Relaxed surfaces of FeRuGa6 (Cmmm)

Miller indices refer to the conventional cell with roughly a = 9.0 Å, b = 9.0 Å, c = 6.6 Å. A slab's termination, or an adsorbate's site, needn't be the most stable one. Unless it was free, the lattice is the bulk crystal's, which may come from another functional.

A (021) slab (12 Fe, 72 Ga and 12 Ru atoms), relaxed in r2SCAN:
96
Lattice="8.9964 0 0 0 15.9288 0 0 0 25.5031" pbc="T T F"
Ga 2.242 1.217 7.418
Ga 6.755 1.217 7.418
Ga 0 2.287 7.43
Ga 4.498 9.462 7.752
Ga 1.557 14.49 8.287
Ga 7.439 14.49 8.287
Ru 4.498 4.77 8.445
Ga 3.014 6.797 8.361
Ga 5.983 6.797 8.361
Ru 0 12.587 8.351
Ga 4.498 2.142 8.615
Ga 0 10.051 8.577
Ga 2.29 11.815 8.637
Ga 6.706 11.815 8.637
Ga 2.244 3.978 8.729
Ga 6.752 3.978 8.729
Ga 0 5.843 9.042
Ga 4.498 13.851 8.999
Fe 3.21 15.903 9.15
Fe 5.786 15.903 9.15
Fe 1.108 7.944 9.299
Fe 7.889 7.944 9.299
Ru 4.498 11.358 9.462
Ru 0 3.482 9.606
Ga 1.492 1.381 10.041
Ga 7.505 1.381 10.041
Ga 2.906 9.323 9.971
Ga 6.091 9.323 9.971
Ga 0 12.912 10.736
Ga 4.498 5.036 10.815
Ga 2.12 6.692 11.029
Ga 6.877 6.692 11.029
Ga 2.37 14.642 10.951
Ga 6.626 14.642 10.951
Ga 4.498 0.6 11.08
Ga 0 8.532 11.261
Ga 3.051 11.987 11.554
Ga 5.946 11.987 11.554
Ga 1.448 4.054 11.684
Ga 7.548 4.054 11.684
Ru 4.498 9.848 11.908
Ru 0 1.909 12.018
Ga 4.498 7.441 12.419
Ga 0 15.386 12.411
Fe 1.45 13.416 12.7
Fe 7.547 13.416 12.7
Ga 2.249 1.486 12.752
Ga 6.747 1.486 12.752
Fe 3.048 5.486 12.803
Fe 5.948 5.486 12.803
Ga 2.249 9.451 12.752
Ga 6.747 9.451 12.752
Ga 4.498 3.516 13.093
Ga 0 11.46 13.085
Ru 4.498 1.064 13.486
Ru 0 9.054 13.595
Ga 3.05 14.848 13.82
Ga 5.946 14.848 13.82
Ga 1.448 6.914 13.949
Ga 7.549 6.914 13.949
Ga 4.498 10.37 14.243
Ga 0 2.373 14.423
Ga 2.378 12.21 14.474
Ga 6.618 12.21 14.474
Ga 2.128 4.259 14.552
Ga 6.869 4.259 14.552
Ga 0 13.865 14.688
Ga 4.498 5.99 14.767
Ga 3.007 1.592 15.462
Ga 5.99 1.592 15.462
Ga 1.592 9.578 15.532
Ga 7.404 9.578 15.532
Ru 4.498 15.419 15.897
Ru 0 7.544 16.041
Fe 3.39 10.958 16.204
Fe 5.606 10.958 16.204
Fe 1.288 2.999 16.353
Fe 7.709 2.999 16.353
Ga 0 5.051 16.504
Ga 4.498 13.058 16.461
Ga 2.254 14.924 16.774
Ga 6.742 14.924 16.774
Ga 0 0.831 16.888
Ga 2.208 7.087 16.867
Ga 6.788 7.087 16.867
Ga 4.498 8.851 16.926
Ga 1.485 12.105 17.142
Ga 7.512 12.105 17.142
Ru 0 14.132 17.058
Ga 2.941 4.412 17.216
Ga 6.055 4.412 17.216
Ru 4.498 6.314 17.152
Ga 0 9.44 17.751
Ga 4.498 0.686 18.073
Ga 2.256 1.755 18.085
Ga 6.74 1.755 18.085

A (021) slab (6 Fe, 36 Ga and 6 Ru atoms), relaxed in r2SCAN with the first 16 atoms held:
48
Lattice="8.9964 0 0 -4.4982 7.9644 0 0 0 24.7108" pbc="T T F"
Ga 0 7.473 10.904
Ga 2.249 1.248 11.011
Ga 6.747 1.248 11.011
Ga 0 2.987 11.118
Ga -3.064 6.561 11.911
Ga 3.064 6.561 11.911
Ru 4.498 4.433 12.191
Ga 4.498 1.996 12.585
Fe 3.085 0 12.859
Fe 5.912 0 12.859
Ga -2.249 3.982 12.859
Ga 2.249 3.982 12.859
Ga 0 5.968 13.132
Ru 0 3.531 13.526
Ga 1.434 1.403 13.806
Ga 7.562 1.403 13.806
Ga 0 2.567 7.103
Ga 2.292 3.677 7.334
Ga 6.705 3.677 7.334
Ga 4.498 4.82 7.569
Ga 3.01 1.056 8.371
Ga 5.987 1.056 8.371
Ru 0 7.11 8.529
Ga 0 4.634 8.931
Ga -2.294 6.4 8.854
Ga 2.294 6.4 8.854
Fe -1.383 2.487 9.192
Fe 1.383 2.487 9.192
Ga 0 0.479 9.28
Ru 4.498 6.002 9.778
Ga 3.015 3.919 10.141
Ga 5.981 3.919 10.141
Ga 4.498 4.864 14.493
Ga -2.348 6.723 14.631
Ga 2.348 6.723 14.631
Ga 4.498 0.442 14.844
Ga -1.496 4.054 15.728
Ga 1.496 4.054 15.728
Ru 0 1.94 15.858
Fe 3.365 5.49 16.401
Fe 5.631 5.49 16.401
Ga 4.498 7.609 16.638
Ga 2.193 1.557 16.84
Ga 6.804 1.557 16.84
Ga 4.498 3.321 17.063
Ru 4.498 0.751 17.223
Ga -1.564 6.746 17.26
Ga 1.564 6.746 17.26

A (201) slab (12 Fe, 72 Ga and 12 Ru atoms), relaxed in r2SCAN:
96
Lattice="8.9167 0 0 0 15.9736 0 0 0 25.5708" pbc="T T F"
Ga 2.337 14.572 7.376
Ga 6.58 14.572 7.376
Ga 4.458 15.824 7.521
Ga 0 6.714 7.816
Ga 3.037 11.619 8.249
Ga 5.88 11.619 8.249
Ga 1.34 3.835 8.269
Ga 7.576 3.835 8.269
Fe 0 1.872 8.45
Fe 4.458 9.79 8.453
Ga 0 15.409 8.572
Ga 4.458 7.432 8.658
Ga 2.227 1.236 8.848
Ga 6.69 1.236 8.848
Ga 2.197 9.054 8.842
Ga 6.72 9.054 8.842
Ga 4.458 3.079 9.065
Ru 3.13 5.257 9.138
Ru 5.787 5.257 9.138
Ga 0 10.975 9.081
Ru 1.349 13.186 9.089
Ru 7.568 13.186 9.089
Fe 0 8.612 9.647
Fe 4.458 0.765 9.689
Ga 1.406 6.679 10.145
Ga 7.511 6.679 10.145
Ga 3.087 14.685 10.096
Ga 5.829 14.685 10.096
Ga 0 2.187 10.716
Ga 4.458 10.13 10.714
Ga 2.285 3.971 10.928
Ga 6.632 3.971 10.928
Ga 2.156 11.889 10.917
Ga 6.761 11.889 10.917
Ga 4.458 5.854 11.19
Ga 0 13.813 11.192
Ga 3.106 1.242 11.677
Ga 5.811 1.242 11.677
Ga 1.34 9.206 11.664
Ga 7.577 9.206 11.664
Fe 0 7.173 12.094
Fe 4.458 15.146 12.071
Ga 0 4.849 12.485
Ga 4.458 12.807 12.464
Ru 1.455 2.741 12.787
Ru 7.461 2.741 12.787
Ga 2.229 6.72 12.785
Ga 6.688 6.72 12.785
Ru 3.003 10.699 12.784
Ru 5.914 10.699 12.784
Ga 2.229 14.707 12.785
Ga 6.688 14.707 12.785
Ga 0 0.634 13.107
Ga 4.458 8.591 13.086
Fe 4.458 6.267 13.476
Fe 0 14.268 13.499
Ga 3.118 4.234 13.907
Ga 5.798 4.234 13.907
Ga 1.353 12.198 13.894
Ga 7.564 12.198 13.894
Ga 0 7.586 14.381
Ga 4.458 15.601 14.378
Ga 2.173 9.47 14.643
Ga 6.743 9.47 14.643
Ga 2.303 1.551 14.653
Ga 6.614 1.551 14.653
Ga 0 3.31 14.857
Ga 4.458 11.253 14.855
Ga 3.053 6.761 15.426
Ga 5.864 6.761 15.426
Ga 1.371 14.729 15.474
Ga 7.546 14.729 15.474
Fe 4.458 4.828 15.924
Fe 0 12.676 15.882
Ru 1.328 8.183 16.433
Ru 7.588 8.183 16.433
Ru 3.11 0.254 16.481
Ru 5.807 0.254 16.481
Ga 4.458 2.466 16.49
Ga 0 10.361 16.505
Ga 2.261 4.386 16.729
Ga 6.655 4.386 16.729
Ga 2.231 12.204 16.723
Ga 6.685 12.204 16.723
Ga 0 6.008 16.913
Ga 4.458 14.005 16.998
Fe 0 3.65 17.118
Fe 4.458 11.568 17.121
Ga 1.421 1.821 17.321
Ga 7.496 1.821 17.321
Ga 3.118 9.605 17.302
Ga 5.799 9.605 17.302
Ga 4.458 6.726 17.755
Ga 0 13.589 18.049
Ga 2.121 14.842 18.195
Ga 6.796 14.842 18.195

A (110) slab (8 Fe, 48 Ga and 8 Ru atoms), relaxed in r2SCAN:
64
Lattice="9.1469 0 0 0.3765 9.1391 0 0 0 27.0861" pbc="T T F"
Ga 4.488 6.287 6.569
Ga 6.904 6.533 7.12
Ga 5.185 1.688 8.188
Ga 7.561 3.874 8.186
Ga 0.893 6.274 8.218
Ga 3.124 8.591 8.21
Fe 3.144 6.284 8.338
Fe 7.49 1.631 8.36
Ga 2.886 4.099 9.101
Ga 0.542 1.834 9.157
Ga 7.619 8.651 9.249
Ru 7.852 6.083 9.268
Ru 3.074 1.542 9.4
Ga 5.233 6.411 9.39
Ga 6.936 2.255 10.443
Ga 9.315 4.52 10.419
Ga 4.988 9.136 10.403
Ga 2.564 6.873 10.455
Ga 9 7.247 11.34
Ga 1.866 0.437 11.396
Ga 4.239 2.701 11.365
Ru 1.7 2.982 11.354
Ga 6.672 4.991 11.376
Ru 6.461 7.523 11.376
Ga 6.542 0.506 12.596
Ga 8.726 2.608 12.583
Fe 6.273 2.982 12.564
Ga 2.149 5.094 12.575
Ga 4.343 7.176 12.61
Fe 1.879 7.558 12.567
Ga 2.382 2.316 13.545
Ga 4.757 4.524 13.533
Ga 7.213 6.814 13.541
Ga 9.517 9.096 13.553
Fe 7.662 1.535 14.522
Ga 5.199 1.905 14.49
Ga 7.389 4.001 14.503
Fe 3.283 6.095 14.52
Ga 0.832 6.467 14.511
Ga 3.003 8.573 14.477
Ru 3.06 1.535 15.71
Ga 0.539 1.851 15.711
Ga 2.889 4.084 15.746
Ru 7.85 6.104 15.732
Ga 5.314 6.376 15.69
Ga 7.674 8.653 15.721
Ga 6.963 2.227 16.643
Ga 2.626 6.808 16.631
Ga 9.324 4.511 16.667
Ga 4.987 9.137 16.683
Ga 1.898 0.355 17.696
Ru 6.468 7.536 17.686
Ga 4.234 2.646 17.837
Ru 1.679 2.985 17.818
Ga 6.655 4.995 17.929
Ga 9.015 7.244 17.985
Fe 6.363 2.806 18.726
Fe 2.062 7.411 18.748
Ga 6.324 0.501 18.898
Ga 8.606 2.785 18.901
Ga 1.959 5.163 18.868
Ga 4.366 7.296 18.876
Ga 2.089 2.019 19.966
Ga 2.121 8.754 20.517

A (111) slab (6 Fe, 36 Ga and 6 Ru atoms), relaxed in r2SCAN with the first 16 atoms held:
48
Lattice="6.3333 0 0 -0.0564 9.1467 0 0 0 27.13" pbc="T T F"
Ga 2.192 2.614 11.779
Ga 0.962 7.226 11.892
Ga 3.167 0 12.336
Ga -0.028 4.573 12.336
Ga 5.315 1.921 12.78
Ga 4.085 6.532 12.893
Ru 1.002 3.081 13.891
Fe 2.135 7.643 13.903
Ga 1.019 0.523 14.237
Ga 2.192 5.21 14.271
Ga 3.167 2.381 14.621
Ga -0.028 6.954 14.621
Ga 5.315 4.239 15.005
Ga 4.085 8.698 14.971
Fe 4.142 6.265 15.339
Ru 5.331 1.681 15.35
Ga 1.527 1.768 7.287
Ga 6.068 9.069 7.672
Ga 2.941 7.942 7.849
Ga 3.489 4.393 7.981
Ga 5.11 6.438 8.188
Ga 4.116 1.393 8.356
Fe 2.211 2.866 9.28
Ru 0.917 7.485 9.25
Ga 0.87 4.886 9.424
Ga 2.099 0.473 9.872
Ga 6.302 2.231 9.895
Ga 3.003 6.539 10.147
Ga 5.239 8.602 10.444
Ga 4.162 3.873 10.52
Fe 4.143 1.497 10.813
Ru 5.263 6.068 10.8
Ga 2.185 7.448 16.418
Ga 1.006 2.912 16.51
Ga 3.1 4.813 16.941
Ga 0.099 0.262 16.954
Ga 4.149 2.195 17.342
Ga 5.174 6.757 17.348
Ru 0.922 7.884 18.548
Fe 2.271 3.292 18.56
Ga 2.186 0.829 19.068
Ga 1.059 5.31 19.058
Ga 0.024 2.779 19.342
Fe 4.025 2.302 19.557
Ga 3.039 7.317 19.557
Ru 5.349 6.792 19.719
Ga 5.213 0.207 19.824
Ga 4.157 4.658 19.862

A (111) slab (6 Fe, 36 Ga and 6 Ru atoms), relaxed in r2SCAN with the first 16 atoms held:
48
Lattice="6.3333 0 0 -0.0564 9.1467 0 0 0 27.13" pbc="T T F"
Ga 2.192 2.614 11.779
Ga 0.962 7.226 11.892
Ga 3.167 0 12.336
Ga -0.028 4.573 12.336
Ga 5.315 1.921 12.78
Ga 4.085 6.532 12.893
Ru 1.002 3.081 13.891
Fe 2.135 7.643 13.903
Ga 1.019 0.523 14.237
Ga 2.192 5.21 14.271
Ga 3.167 2.381 14.621
Ga -0.028 6.954 14.621
Ga 5.315 4.239 15.005
Ga 4.085 8.698 14.971
Fe 4.142 6.265 15.339
Ru 5.331 1.681 15.35
Ga 1.557 1.701 7.297
Ga 6.04 9.048 7.673
Ga 2.912 7.993 7.829
Ga 3.468 4.407 7.978
Ga 5.093 6.447 8.188
Ga 4.111 1.401 8.357
Fe 2.21 2.868 9.277
Ru 0.913 7.486 9.261
Ga 0.869 4.889 9.423
Ga 2.096 0.474 9.885
Ga 6.302 2.241 9.891
Ga 3.009 6.555 10.128
Ga 5.243 8.606 10.449
Ga 4.156 3.878 10.518
Fe 4.143 1.498 10.811
Ru 5.261 6.069 10.8
Ga 2.183 7.439 16.417
Ga 1.01 2.906 16.509
Ga 0.104 0.26 16.947
Ga 3.096 4.822 16.941
Ga 4.145 2.188 17.342
Ga 5.18 6.748 17.353
Ru 0.924 7.885 18.541
Fe 2.285 3.287 18.553
Ga 1.058 5.317 19.036
Ga 2.164 0.829 19.076
Ga 0.026 2.793 19.333
Fe 4.023 2.283 19.563
Ga 3.036 7.323 19.564
Ru 5.33 6.758 19.728
Ga 5.262 0.182 19.754
Ga 4.136 4.641 19.84
